Relaxed surfaces of Al2CdTe4 (I-42m)

Miller indices refer to the conventional cell with roughly a = 6.1 Å, c = 12.4 Å. A slab's termination, or an adsorbate's site, needn't be the most stable one. Unless it was free, the lattice is the bulk crystal's, which may come from another functional.

A (001) slab (8 Al, 4 Cd and 16 Te atoms), relaxed in r2SCAN:
28
Lattice="6.0064 0 0 0 12.0128 0 0 0 27.1035" pbc="T T F"
Cd 0 0 8.533
Te 1.858 1.866 8.811
Te 4.487 4.514 8.753
Te 1.52 7.499 8.753
Te 4.149 10.147 8.811
Al 3.003 6.006 10.325
Al 3.003 0 10.424
Al 5.97 3.188 10.385
Al 0.036 8.825 10.385
Te 4.707 1.357 11.924
Te 1.299 10.656 11.924
Te 1.382 4.683 12.011
Te 4.624 7.33 12.011
Cd 3.003 2.984 13.552
Cd 3.003 9.029 13.552
Te 4.624 4.683 15.093
Te 1.382 7.33 15.093
Te 1.299 1.357 15.18
Te 4.707 10.656 15.18
Al 3.003 0 16.68
Al 0.036 3.188 16.718
Al 5.97 8.825 16.718
Al 3.003 6.006 16.779
Te 4.149 1.866 18.292
Te 1.858 10.147 18.292
Te 1.52 4.514 18.35
Te 4.487 7.499 18.35
Cd 0 0 18.571

A (103) slab (8 Al, 4 Cd and 16 Te atoms), relaxed in r2SCAN:
28
Lattice="6.0064 0 0 -3.0032 11.0293 0 0 0 27.1827" pbc="T T F"
Te 1.556 5.801 7.07
Te 1.257 10.054 7.191
Al 0.36 7.855 7.996
Te 4.668 3.456 8.726
Cd 3.307 0.983 8.795
Al 2.96 5.456 9.211
Te -1.726 7.773 9.578
Te 1.287 0.782 10.699
Al -0.014 3.088 10.986
Te 1.626 5.092 11.502
Cd -0.089 7.331 11.848
Te 1.571 9.611 12.192
Al 2.946 0.597 12.765
Te 4.318 2.854 13.047
Te -1.689 6.918 14.136
Al 2.946 9.175 14.418
Te 1.571 0.16 14.991
Cd -0.089 2.441 15.335
Te 1.626 4.68 15.681
Al -0.014 6.684 16.197
Te 1.287 8.99 16.483
Te 4.28 1.998 17.604
Al 2.96 4.315 17.971
Cd 3.307 8.789 18.388
Te -1.339 6.315 18.456
Al 0.36 1.917 19.187
Te -1.747 10.746 19.992
Te 1.556 3.971 20.112

A (102) slab (10 Al, 5 Cd and 20 Te atoms), relaxed in r2SCAN:
35
Lattice="6.0064 0 0 0 17.4984 0 0 0 23.344" pbc="T T F"
Te 1.173 15.201 6.468
Te 1.168 6.5 6.969
Te 1.563 11.027 7.173
Te 1.732 2.198 7.374
Al 0.342 13.189 7.718
Cd 0.293 17.297 7.903
Al 0.382 4.37 7.953
Te 4.633 9.01 9.13
Cd 2.853 6.797 9.167
Al 2.966 11.068 9.34
Te 4.279 13.412 9.312
Al 3.032 2.227 9.698
Te 4.499 4.416 9.702
Te 4.34 17.454 9.849
Al 5.969 9.023 11.406
Te 1.347 6.774 11.631
Te 1.57 11.105 11.628
Te 1.347 2.478 11.713
Cd 5.849 13.375 11.672
Te 1.57 15.645 11.716
Al 5.969 0.229 11.938
Te 4.34 9.296 13.495
Te 4.499 4.836 13.642
Al 3.032 7.025 13.646
Te 4.279 13.338 14.032
Al 2.966 15.682 14.004
Te 4.633 0.242 14.214
Cd 2.853 2.455 14.177
Al 0.382 4.882 15.391
Cd 0.293 9.453 15.441
Al 0.342 13.561 15.626
Te 1.732 7.053 15.97
Te 1.563 15.723 16.171
Te 1.168 2.752 16.375
Te 1.173 11.549 16.876

A (103) slab (12 Al, 6 Cd and 24 Te atoms), relaxed in r2SCAN with the first 14 atoms held:
42
Lattice="6.0064 0 0 -3.0032 11.0293 0 0 0 34.1117" pbc="T T F"
Te -1.646 6.92 14.119
Al 3.003 9.174 14.457
Te 1.646 0.162 14.963
Cd 0 2.433 15.324
Te 1.646 4.703 15.685
Al 0 6.721 16.19
Te 1.357 8.975 16.528
Te 4.36 2.013 17.584
Al 3.003 4.267 17.922
Te -1.357 6.285 18.427
Cd 3.003 8.555 18.788
Te -1.357 10.825 19.149
Al 0 1.814 19.654
Te 1.357 4.068 19.993
Te 1.626 5.8 7.064
Te 1.375 10.048 7.228
Al 0.44 7.854 8.001
Te 4.735 3.459 8.715
Cd 3.385 0.984 8.802
Al 3.03 5.458 9.205
Te -1.653 7.773 9.574
Te 1.339 0.774 10.673
Al 0.048 3.086 10.976
Te 1.692 5.085 11.494
Cd -0.02 7.327 11.846
Te 1.637 9.601 12.217
Al 3.003 0.592 12.735
Te 4.382 2.843 13.04
Te 1.379 8.145 21.072
Al 0 10.396 21.377
Te 4.64 1.387 21.895
Cd 2.983 3.661 22.266
Te -1.311 5.902 22.618
Al 3.051 7.902 23.136
Te -1.664 10.214 23.439
Te 1.35 3.215 24.538
Al 0.027 5.53 24.907
Cd 0.381 10.004 25.31
Te 1.732 7.529 25.397
Al 3.443 3.134 26.111
Te 4.378 0.94 26.883
Te -1.377 5.187 27.048
